Relaxed structures from a DFT study of the etch step (*N)2(*NH)TiF + HF(g) → (*N)2TiF2···*NH2 (HF adding across the Ti-N back bond (to *NH); Ti in place of the reacting Si atom) on β-Si3N4(0001) with 6.0 NH2 and 6.0 NH per nm²

They can include metastable forms, forms that only their symmetry keeps from distorting, and reference structures, such as a clean host or a free molecule. Many lattices were held, and may come from another functional. Learned potentials proposed many of the starting structures, and made any amorphous part.

A slab (2 F, 44 H, 68 N, 44 Si and 1 Ti atoms), relaxed in r2SCAN+rVV10 with the first 60 atoms held:
159
Lattice="13.1581 0 0 -6.5791 11.3953 0 0 0 25" pbc="T T F"
H 10.907 0.976 6
H 6.859 1.361 6
H 1.971 1.461 6
H 4.328 4.775 6
H 0.28 5.159 6
H 8.55 5.26 6
H -2.251 8.573 6
H 6.859 8.958 6
H 1.971 9.058 6
H 4.546 1.866 6.36
H -0.657 2.727 6.36
H 9.268 3.005 6.359
H -2.033 5.664 6.36
H 5.922 6.525 6.36
H 2.69 6.803 6.359
H 4.546 9.463 6.36
H -0.657 10.323 6.36
H -3.89 10.602 6.359
N 8.772 0 7.197
Si 10.487 0.212 7.197
Si 7.731 1.378 7.197
Si 1.52 2.207 7.197
N -0.203 2.392 7.197
N 4.609 2.426 7.197
N 8.752 2.779 7.197
N 2.193 3.798 7.197
Si 3.908 4.011 7.197
Si 1.152 5.177 7.197
Si 8.099 6.006 7.197
N -1.97 6.225 7.197
N 6.376 6.19 7.197
N 2.173 6.577 7.197
N -4.386 7.597 7.197
Si -2.672 7.809 7.197
Si 7.731 8.975 7.197
Si 1.52 9.804 7.197
N -0.203 9.989 7.197
N 4.609 10.023 7.197
N -4.406 10.375 7.197
N 4.386 0 8.649
N 10.985 1.02 8.649
N 1.97 1.372 8.649
N 6.782 1.406 8.649
Si 5.059 1.591 8.649
Si -1.152 2.42 8.649
Si 9.251 3.586 8.649
N -2.193 3.798 8.649
N 4.406 4.818 8.649
N 0.203 5.205 8.649
N 8.549 5.171 8.649
Si -1.52 5.39 8.649
Si 5.427 6.218 8.649
Si 2.672 7.384 8.649
N 4.386 7.597 8.649
N -2.173 8.617 8.649
N 1.97 8.969 8.649
N 6.782 9.003 8.649
Si 5.059 9.188 8.649
Si -1.152 10.017 8.649
Si -3.908 11.183 8.649
Si 10.502 0.197 10.108
Si 7.744 1.382 10.096
Si 1.512 2.2 10.13
N -0.221 2.402 10.106
N 4.62 2.417 10.09
N 8.753 2.793 10.093
N 2.193 3.791 10.138
Si 3.91 4.001 10.104
Si 1.158 5.179 10.104
Si 8.075 6.007 10.1
N -1.951 6.226 10.088
N 6.351 6.185 10.098
N 2.173 6.587 10.093
N 8.77 7.589 10.126
Si -2.669 7.804 10.1
Si 7.739 8.977 10.1
Si 1.51 9.802 10.103
N -0.213 9.987 10.091
N 4.625 10.011 10.096
N -4.378 10.359 10.082
N 2.204 11.392 10.13
N 6.809 1.408 11.547
Si 5.092 1.592 11.541
Si -1.215 2.443 11.519
Si 9.217 3.621 11.547
Si -1.507 5.405 11.548
Si -3.889 11.172 11.532
N 4.402 0.004 11.631
N 11.002 0.999 11.581
N 1.936 1.324 11.555
N 10.929 3.831 11.601
N 4.376 4.808 11.561
N 0.213 5.183 11.564
N 8.507 5.188 11.561
Si 5.402 6.199 11.561
Si 2.667 7.394 11.554
N 4.385 7.596 11.638
N -2.176 8.61 11.552
N 1.95 8.966 11.556
N 6.806 9.025 11.558
Si 5.086 9.176 11.552
Si -1.157 10.005 11.552
N 4.622 2.484 12.904
N 8.75 2.727 12.929
N 6.407 6.232 12.943
N -2.029 6.265 12.925
N 2.181 6.503 12.93
N -0.159 10.004 12.936
N 4.573 10.036 12.929
Si 10.463 0.187 13.035
Si 7.723 1.361 13.016
N -0.309 2.536 13.015
Si 3.869 4.007 13.027
Si 1.167 5.133 13.025
Si 8.102 6.038 13.018
Si -2.687 7.843 13.022
Si 7.725 9.002 13.034
Si 1.533 9.794 13.02
N -4.41 10.377 12.951
N 2.16 3.737 13.246
N -4.393 7.625 13.176
N 2.181 11.39 13.166
Ti 1.668 1.847 13.397
H -0.402 3.476 13.429
H -2.44 5.632 13.613
H 2.936 6.465 13.618
H 6.06 6.909 13.624
H 4.224 9.401 13.645
H -0.519 10.66 13.629
H 4.381 1.865 13.675
H -0.866 1.993 13.685
H 9.455 2.796 13.657
H -3.717 10.412 13.698
N 6.75 1.303 14.437
N 4.317 4.906 14.434
N 0.121 5.096 14.399
N 8.664 5.199 14.425
N -2.237 8.719 14.432
N 6.731 8.922 14.444
N 2.096 8.969 14.423
N 10.951 0.967 14.499
H -0.535 5.854 14.529
F 0.592 0.868 14.599
F 2.987 1.369 14.609
H 8.274 4.281 14.592
H 5.298 5.119 14.558
H 1.791 8.018 14.578
H -1.26 8.908 14.605
H 6.179 9.752 14.623
H 6.127 2.065 14.66
H 11.852 0.731 14.907
H 10.243 1.069 15.211
H 7.186 0.922 15.264
H 3.898 4.564 15.289
H 0.544 4.793 15.265
H 8.632 5.757 15.269
H -2.736 8.488 15.279
H 7.269 8.698 15.272
H 2.108 9.507 15.278
